Relaxed surfaces of N31Ti24 (C2/m)

Miller indices refer to the conventional cell with roughly a = 9.4 Å, b = 4.1 Å, c = 29.2 Å, beta = 95.5°. A slab's termination, or an adsorbate's site, needn't be the most stable one. Unless it was free, the lattice is the bulk crystal's, which may come from another functional.

A (111) slab (93 N and 72 Ti atoms), relaxed in r2SCAN:
165
Lattice="5.21 0 0 1.0355 29.7675 0 0 0 26.664" pbc="T T F"
N 4.179 17.09 7.477
N 5.758 20.705 7.531
Ti 4.906 18.839 7.658
N 2.15 24.327 7.651
Ti 1.447 22.569 7.751
N 4.757 2.358 7.858
N 1.298 18.063 8.341
Ti 5.651 16.355 8.437
N 3.033 21.88 8.397
Ti 2.037 20.005 8.637
Ti 3.743 23.993 8.585
Ti 0.983 1.739 8.667
N 4.844 25.794 8.663
N 1.366 29.42 8.765
N 2.034 3.607 8.877
Ti 5.817 27.612 8.871
N 3.686 7.17 9.011
Ti 3.021 5.395 9.128
N 0.402 11.284 9.052
N 2.031 15.467 9.204
Ti 3.028 17.179 9.199
N 3.821 19.249 9.17
N 5.489 23.062 9.226
Ti 4.655 21.181 9.294
Ti 3.699 2.649 9.356
Ti 1.217 24.933 9.389
N 2.92 0.821 9.504
N 2.146 26.854 9.502
N 4.613 4.76 9.721
Ti 2.929 28.959 9.81
Ti 5.309 6.785 9.923
Ti 1.831 10.603 9.87
N 1.147 8.599 9.994
N 2.847 12.473 10.057
N 4.616 16.221 10.069
Ti 3.482 14.293 10.162
N 1.348 20.298 10.255
N 3.064 24.288 10.305
N 0.116 2.062 10.44
Ti 3.795 26.197 10.441
N 4.68 28.011 10.408
Ti 4.528 0.159 10.515
Ti 4.596 11.659 10.512
Ti 1.063 3.939 10.556
N 1.822 5.854 10.62
Ti 2.832 7.965 10.618
N 3.719 9.711 10.709
N 5.279 13.631 10.804
Ti 0.912 15.231 11.003
N 2.386 17.609 11.137
Ti 3.181 19.476 11.211
N 4.076 21.349 11.225
Ti 4.825 23.254 11.332
N 5.655 25.084 11.316
N 2.217 29.156 11.454
N 2.846 3.084 11.555
N 4.621 7.171 11.633
Ti 5.298 9.086 11.629
N 0.968 10.941 11.651
N 2.665 14.631 11.815
Ti 2.099 12.631 11.93
Ti 4 16.926 12.011
N 4.845 18.624 12.005
Ti 5.775 20.659 12.037
N 1.301 22.554 12.086
Ti 2.074 24.285 12.231
Ti 4.4 2.426 12.284
N 3.235 26.386 12.333
N 3.91 0.373 12.44
Ti 4.072 28.298 12.449
N 0.349 4.216 12.524
Ti 1.293 6.068 12.639
N 2.017 7.959 12.657
N 3.684 11.954 12.778
N 5.626 16.007 12.859
Ti 1.364 17.906 12.864
N 2.184 19.838 12.935
N 3.835 23.617 13.03
Ti 3.293 21.605 13.146
Ti 4.896 25.605 13.22
N 5.692 27.404 13.237
N 1.183 1.55 13.332
Ti 1.496 29.639 13.313
Ti 1.906 3.227 13.351
N 2.921 5.462 13.427
Ti 3.717 7.262 13.444
Ti 5.319 11.262 13.518
N 4.777 9.249 13.634
N 1.219 13.028 13.728
Ti 2.038 14.961 13.8
N 2.986 16.86 13.805
N 4.928 20.912 13.886
N 1.385 24.908 14.007
Ti 2.109 26.798 14.025
N 3.053 28.651 14.14
N 3.666 2.726 14.224
Ti 4.54 4.568 14.215
N 5.377 6.481 14.331
Ti 3.177 0.673 14.38
Ti 1.328 8.582 14.433
N 2.101 10.313 14.578
Ti 2.837 12.208 14.627
N 3.767 14.242 14.659
Ti 4.613 15.941 14.653
Ti 1.303 20.236 14.734
N 0.737 18.236 14.849
N 2.434 21.926 15.013
Ti 3.314 23.78 15.035
N 3.991 25.696 15.031
N 4.731 0.015 15.109
N 1.185 3.711 15.21
N 2.957 7.783 15.348
Ti 3.787 9.613 15.332
N 4.536 11.518 15.439
Ti 5.431 13.391 15.453
N 1.016 15.258 15.527
Ti 2.49 17.636 15.661
N 3.333 19.236 15.86
N 4.893 23.156 15.955
Ti 5.78 24.901 16.046
N 1.58 27.013 16.044
Ti 3.049 2.94 16.149
Ti 2.339 28.928 16.108
N 2.25 1.037 16.224
Ti 4.817 6.669 16.223
Ti 4.017 21.207 16.152
N 3.932 4.855 16.256
N 0.338 8.578 16.359
N 2.054 12.569 16.409
Ti 5.13 18.574 16.502
N 3.996 16.646 16.595
N 5.765 20.393 16.607
N 2.256 24.268 16.67
Ti 3.303 26.082 16.741
Ti 1.571 22.263 16.794
Ti 0.473 3.908 16.854
N 3.999 28.107 16.943
N 4.657 2.278 17.16
N 1.256 6.012 17.162
Ti 3.878 0.45 17.308
Ti 2.185 7.934 17.275
N 3.123 9.804 17.438
Ti 3.958 11.685 17.37
N 4.791 13.618 17.494
Ti 5.584 15.688 17.465
N 1.371 17.399 17.46
Ti 5.591 27.472 17.536
N 3.001 21.582 17.611
N 4.926 25.696 17.653
Ti 2.795 5.255 17.793
N 1.369 29.26 17.787
N 2.036 3.446 17.899
Ti 1.384 1.36 17.997
N 3.768 7.072 18.001
Ti 1.365 12.861 18.027
Ti 4.869 8.873 18.079
Ti 2.961 16.511 18.227
N 5.579 10.986 18.267
N 2.104 14.804 18.323
N 2.82 0.741 18.806
Ti 1.955 10.297 18.913
N 1.252 8.539 19.013
Ti 3.706 14.028 19.006
N 2.854 12.162 19.133
N 4.433 15.777 19.187

A (201) slab (93 N and 72 Ti atoms), relaxed in r2SCAN with the first 65 atoms held:
165
Lattice="4.0967 0 0 2.0483 30.3466 0 0 0 28.4856" pbc="T T F"
Ti 2.048 8.754 11.587
N 4.097 19.515 11.799
N 2.048 17.496 11.866
Ti 4.097 17.501 11.861
N 2.048 28.369 12.017
Ti 4.097 28.366 11.985
N 4.097 26.272 12.122
Ti 2.048 26.275 12.154
N 4.097 4.779 12.34
N 2.048 6.798 12.273
Ti 4.097 6.794 12.278
Ti 2.048 4.702 12.547
Ti 2.048 15.54 12.552
N 4.097 15.547 12.559
N 2.048 13.535 12.66
N 2.048 24.294 12.842
Ti 4.097 24.296 12.812
Ti 4.097 13.472 12.917
N 2.048 2.772 13.035
N 4.097 22.287 12.985
Ti 4.097 2.338 13.105
N 4.097 11.499 13.342
Ti 2.048 22.25 13.295
Ti 2.048 11.056 13.441
N 4.097 0.543 13.57
N 2.048 20.229 13.651
Ti 4.097 19.791 13.766
N 2.048 9.259 13.894
Ti 2.048 28.581 13.994
N 4.097 28.732 13.969
Ti 2.048 7.119 14.249
N 4.097 7.158 14.242
N 4.097 17.989 14.199
N 2.048 26.715 14.387
N 2.048 15.925 14.532
Ti 4.097 15.965 14.525
N 2.048 5.094 14.575
N 4.097 24.699 14.805
Ti 2.048 24.85 14.78
N 4.097 13.825 14.88
Ti 2.048 3.293 15.008
N 4.097 2.854 15.123
N 2.048 22.541 15.204
Ti 4.097 12.028 15.333
N 2.048 11.585 15.432
Ti 4.097 0.834 15.479
N 4.097 20.311 15.739
Ti 2.048 20.746 15.669
N 2.048 0.797 15.79
Ti 2.048 9.612 15.857
N 2.048 29.136 15.932
Ti 4.097 29.134 15.962
N 4.097 9.549 16.114
N 2.048 7.537 16.215
Ti 4.097 7.544 16.222
Ti 4.097 18.382 16.227
N 2.048 18.305 16.434
Ti 2.048 16.29 16.496
N 4.097 16.286 16.501
Ti 2.048 27.156 16.62
N 4.097 27.159 16.652
N 2.048 25.061 16.757
Ti 4.097 25.064 16.789
Ti 2.048 5.583 16.913
N 4.097 5.588 16.908
N 4.097 29.357 7.282
Ti 2.048 29.224 7.44
N 2.048 27.319 7.5
N 4.097 7.865 7.564
N 2.048 5.871 7.729
Ti 2.048 7.722 7.695
N 2.048 16.627 7.89
Ti 4.097 27.414 7.917
Ti 4.097 16.483 8.022
Ti 4.097 5.829 8.124
N 4.097 14.631 8.076
N 4.097 25.39 8.222
N 2.048 23.355 8.265
Ti 2.048 25.369 8.316
N 4.097 3.913 8.453
Ti 2.048 14.604 8.473
Ti 2.048 3.527 8.587
Ti 4.097 23.358 8.683
N 2.048 12.685 8.769
Ti 4.097 12.331 8.898
N 2.048 1.732 9.017
N 4.097 21.452 9.102
Ti 2.048 21.125 9.193
N 2.048 29.923 9.218
Ti 4.097 30.051 9.178
N 4.097 10.521 9.318
Ti 4.097 8.558 9.45
N 2.048 8.367 9.509
N 2.048 19.292 9.624
N 4.097 27.832 9.704
N 4.097 17.14 9.83
Ti 2.048 17.37 9.763
N 4.097 6.213 9.95
N 2.048 25.803 10.201
Ti 4.097 25.886 10.219
N 2.048 14.966 10.299
Ti 4.097 4.395 10.431
N 2.048 4.015 10.455
N 4.097 23.753 10.583
N 4.097 12.778 10.766
Ti 2.048 13.142 10.765
Ti 2.048 1.987 10.947
N 2.048 21.544 11.062
Ti 4.097 21.929 11.057
N 4.097 1.993 11.167
N 4.097 30.311 11.226
Ti 4.097 10.781 11.269
Ti 2.048 30.298 11.27
N 4.097 8.744 11.508
N 2.048 10.768 11.489
Ti 2.048 19.566 11.598
N 2.048 3.566 16.966
Ti 4.097 3.543 17.17
N 4.097 12.34 17.294
N 2.048 14.359 17.312
Ti 4.097 14.376 17.308
Ti 2.048 12.317 17.514
Ti 2.048 23.09 17.493
N 4.097 23.089 17.524
N 2.048 21.026 17.61
Ti 2.048 1.225 17.669
N 4.097 1.572 17.694
Ti 4.097 21.047 17.917
Ti 4.097 9.94 18.01
N 2.048 10.31 18.004
N 4.097 29.75 18.126
N 4.097 19.044 18.336
Ti 2.048 18.688 18.362
N 4.097 8.116 18.478
Ti 4.097 27.24 18.72
N 2.048 27.55 18.663
N 2.048 16.858 18.848
N 2.048 5.957 18.941
N 4.097 25.417 18.863
Ti 4.097 5.743 19.003
N 4.097 3.82 19.133
N 4.097 14.712 19.307
N 2.048 23.464 19.309
Ti 2.048 14.524 19.376
Ti 4.097 23.608 19.4
N 2.048 12.555 19.47
Ti 4.097 1.995 19.559
N 2.048 1.673 19.679
N 4.097 21.304 19.786
Ti 2.048 10.749 19.877
Ti 4.097 30.095 19.95
N 4.097 10.398 20.002
Ti 4.097 19.552 20.235
Ti 4.097 8.484 20.307
N 2.048 19.139 20.345
Ti 2.048 28.235 20.438
N 2.048 30.094 20.354
N 4.097 28.096 20.571
N 2.048 8.457 20.704
Ti 2.048 17.238 20.67
Ti 2.048 6.603 20.753
N 4.097 6.462 20.887
Ti 4.097 15.345 21.143
N 4.097 17.179 21.086
N 2.048 15.192 21.265

A (001) slab (62 N and 48 Ti atoms), relaxed in r2SCAN:
110
Lattice="5.21 0 0 -1.9887 7.5335 0 0 0 44.0618" pbc="T T F"
N 2.187 5.761 7.403
Ti 0.743 6.365 8.253
N 3.358 0.855 8.423
N -0.262 4.498 8.383
Ti 4.059 2.724 8.536
Ti 3.234 5.385 8.847
N -1.153 7.236 9.096
N 2.464 3.359 9.158
Ti 1.815 1.371 9.456
N 1.655 5.976 10.016
Ti 4.474 0.329 10.058
N 0.027 2.23 10.058
Ti 0.748 4.131 10.104
N 2.497 1.106 11.18
N -1.024 4.929 11.194
Ti 2.548 5.592 11.911
N 4.993 0.087 11.992
N 1.431 3.846 11.999
Ti 0.75 1.905 12.102
Ti 3.332 0.751 12.832
Ti -0.214 4.596 12.842
N 4.334 2.595 13.169
N 0.707 6.387 13.204
N 1.669 1.511 13.802
N 3.291 5.279 13.794
Ti 2.668 3.33 14.18
Ti -0.946 7.073 14.217
N 4.568 0.268 14.967
Ti -0.065 2.254 15.024
N 0.984 4.04 14.96
Ti 1.564 6.016 14.989
N 3.478 2.973 15.817
N -0.126 6.731 15.842
Ti 5.127 0.031 16.909
N 0.729 1.917 16.898
Ti 1.549 3.797 16.892
N 2.334 5.684 16.903
N 3.464 0.747 17.766
Ti 4.29 2.633 17.806
N -0.134 4.512 17.765
Ti 0.665 6.386 17.767
Ti 1.802 1.458 18.617
N 2.603 3.343 18.621
Ti 3.395 5.23 18.628
N -1 7.11 18.624
N -0.161 2.298 19.69
N 1.452 6.061 19.692
Ti 3.351 3.022 20.549
Ti -0.236 6.785 20.54
N 2.335 1.229 20.553
N -1.264 4.996 20.555
Ti 0.654 1.945 21.323
Ti 2.267 5.717 21.325
N 1.652 3.748 21.715
N -1.948 7.517 21.716
N 4.215 2.655 22.346
N 0.617 6.418 22.346
Ti 3.6 0.685 22.737
Ti 0.003 4.457 22.738
N 1.922 1.406 23.507
Ti 2.516 3.38 23.513
N 3.532 5.173 23.509
Ti -1.095 7.151 23.522
N 4.415 0.341 24.369
N 0.818 4.104 24.372
Ti 2.472 1.172 25.434
N 3.264 3.059 25.441
Ti -1.145 4.944 25.445
N -0.331 6.826 25.438
Ti 5.203 0.016 26.294
N 0.791 1.89 26.297
Ti 1.577 3.769 26.256
N 2.403 5.655 26.296
N 3.533 0.718 27.159
Ti 4.319 2.606 27.17
N -0.071 4.485 27.164
Ti 0.74 6.371 27.153
N 2.389 3.429 28.245
N -1.205 7.204 28.22
Ti 0.723 4.148 29.038
Ti 4.303 0.386 29.073
N -0.326 2.362 29.102
N 1.299 6.134 29.095
Ti -0.385 6.863 29.845
Ti 3.199 3.072 29.882
N 2.576 1.123 30.268
N -1.011 4.891 30.26
N 5.16 0.015 30.858
N 1.534 3.807 30.893
Ti 0.871 1.806 31.22
Ti 2.536 5.651 31.229
Ti -0.092 4.497 31.96
N 4.436 2.556 32.063
N 0.875 6.315 32.07
Ti 3.32 0.81 32.151
N 1.681 1.474 32.868
N 3.37 5.296 32.881
N 4.212 0.427 34.046
Ti -0.091 2.271 33.958
N 0.631 4.172 34.003
Ti 1.394 6.073 34.004
Ti -1.158 5.032 34.606
N 3.403 3.043 34.904
N -0.178 6.7 34.966
Ti 2.634 1.017 35.215
Ti 1.808 3.678 35.526
N 2.509 5.547 35.638
N 0.92 1.905 35.679
Ti 5.124 0.037 35.809
N 3.681 0.641 36.659

A (102) slab (93 N and 72 Ti atoms), relaxed in r2SCAN with the first 63 atoms held:
165
Lattice="4.0967 0 0 0 36.7131 0 0 0 26.6917" pbc="T T F"
N 2.048 20.31 11.181
Ti 0 20.459 11.215
N 0 33.214 11.206
N 2.048 9.418 11.437
Ti 0 9.457 11.445
N 0 22.334 11.558
Ti 0 35.212 11.67
N 2.048 35.251 11.679
N 0 11.454 11.91
Ti 0 24.21 11.901
N 2.048 24.359 11.935
N 0 0.614 12.153
Ti 0 13.285 12.192
N 2.048 13.735 12.251
Ti 0 2.448 12.414
N 0 15.891 12.414
N 0 26.507 12.382
N 2.048 2.896 12.49
N 0 5.038 12.63
Ti 0 28.344 12.632
Ti 2.048 15.739 12.687
N 2.048 28.773 12.732
Ti 2.048 4.883 12.844
N 0 30.894 12.849
Ti 0 17.816 13.016
N 2.048 17.803 13.042
Ti 2.048 30.743 13.011
N 0 19.906 13.125
Ti 2.048 19.897 13.156
Ti 0 6.935 13.29
N 2.048 6.939 13.299
N 0 9.005 13.395
Ti 2.048 9.012 13.393
Ti 0 32.781 13.554
N 2.048 32.787 13.552
N 0 34.854 13.648
Ti 2.048 34.858 13.657
Ti 0 21.896 13.791
N 2.048 21.887 13.822
Ti 0 11.049 13.936
N 0 23.99 13.905
Ti 2.048 23.977 13.932
Ti 0 0.197 14.103
N 2.048 10.899 14.098
N 0 13.02 14.215
N 2.048 0.041 14.317
Ti 2.048 13.449 14.315
Ti 0 26.054 14.26
N 0 2.184 14.457
Ti 2.048 2.631 14.533
N 2.048 25.902 14.533
N 2.048 15.286 14.565
N 0 28.058 14.696
N 2.048 4.466 14.794
Ti 2.048 28.508 14.755
N 0 17.434 15.012
Ti 2.048 17.583 15.046
N 2.048 30.339 15.037
N 0 6.542 15.268
Ti 2.048 6.581 15.277
N 2.048 19.459 15.389
Ti 2.048 32.336 15.502
N 0 32.375 15.511
N 0 23.102 7.292
Ti 2.048 23.562 7.3
N 0 12.387 7.455
Ti 2.048 12.837 7.484
N 2.048 25.254 7.816
N 2.048 14.533 8.082
Ti 2.048 27.166 8.084
N 0 27.234 8.216
N 2.048 3.743 8.303
Ti 2.048 16.42 8.485
N 0 16.667 8.497
N 2.048 18.7 8.55
N 2.048 29.414 8.609
Ti 2.048 5.482 8.658
N 0 5.889 8.73
N 2.048 8.034 8.726
Ti 0 18.566 8.931
Ti 2.048 31.212 8.866
N 0 31.661 8.949
N 2.048 33.8 8.909
Ti 0 7.758 9.095
Ti 0 22.748 9.124
N 2.048 22.775 9.089
N 2.048 11.991 9.233
N 0 20.636 9.181
Ti 0 11.945 9.269
Ti 2.048 20.554 9.281
Ti 0 33.564 9.272
Ti 2.048 9.762 9.511
N 0 9.88 9.456
N 2.048 0.938 9.703
N 0 35.651 9.707
Ti 2.048 35.59 9.754
Ti 2.048 24.758 9.938
Ti 2.048 3.015 9.952
N 0 24.738 9.976
Ti 0 26.858 10.034
N 2.048 26.871 9.993
Ti 0 0.926 10.107
Ti 2.048 13.952 10.111
N 0 13.795 10.229
N 0 2.829 10.411
N 2.048 15.955 10.354
Ti 2.048 28.927 10.445
Ti 0 16.298 10.503
N 2.048 5.076 10.583
Ti 0 5.483 10.698
N 0 28.817 10.73
N 0 18.156 10.778
N 2.048 30.953 10.805
Ti 0 31.325 10.919
N 0 7.362 10.97
Ti 2.048 21.492 15.733
N 2.048 8.573 15.756
N 0 21.526 15.782
Ti 2.048 10.447 16.033
N 2.048 34.427 15.977
N 0 10.875 16.141
N 2.048 23.598 16.183
Ti 2.048 36.306 16.249
N 2.048 13.144 16.303
N 0 -0.002 16.364
N 2.048 2.242 16.534
Ti 2.048 25.473 16.453
Ti 2.048 15.08 16.564
N 0 25.83 16.604
N 2.048 27.991 16.715
Ti 2.048 4.144 16.841
Ti 0 12.975 16.776
Ti 0 27.834 16.839
Ti 0 17.122 16.919
Ti 0 2.056 16.993
N 0 15.067 16.987
N 2.048 17.104 17.012
N 0 4.129 17.242
N 2.048 6.124 17.233
Ti 0 6.185 17.19
Ti 2.048 19.146 17.31
Ti 0 32.023 17.435
N 2.048 31.903 17.49
Ti 2.048 8.202 17.689
N 0 19.083 17.705
Ti 0 21.163 17.675
N 0 29.788 17.718
Ti 2.048 29.839 17.689
N 2.048 21.148 17.764
Ti 2.048 34.03 17.852
N 2.048 10.087 17.982
N 0 7.958 18.051
Ti 0 10.486 18.069
Ti 2.048 23.212 18.085
N 0 33.751 18.22
N 2.048 35.897 18.218
Ti 0 36.304 18.291
N 0 12.231 18.417
N 2.048 25.126 18.443
N 0 23.112 18.465
Ti 0 25.347 18.471
N 0 1.33 18.643
N 0 27.25 18.872
Ti 0 28.94 19.471
N 2.048 29.396 19.497
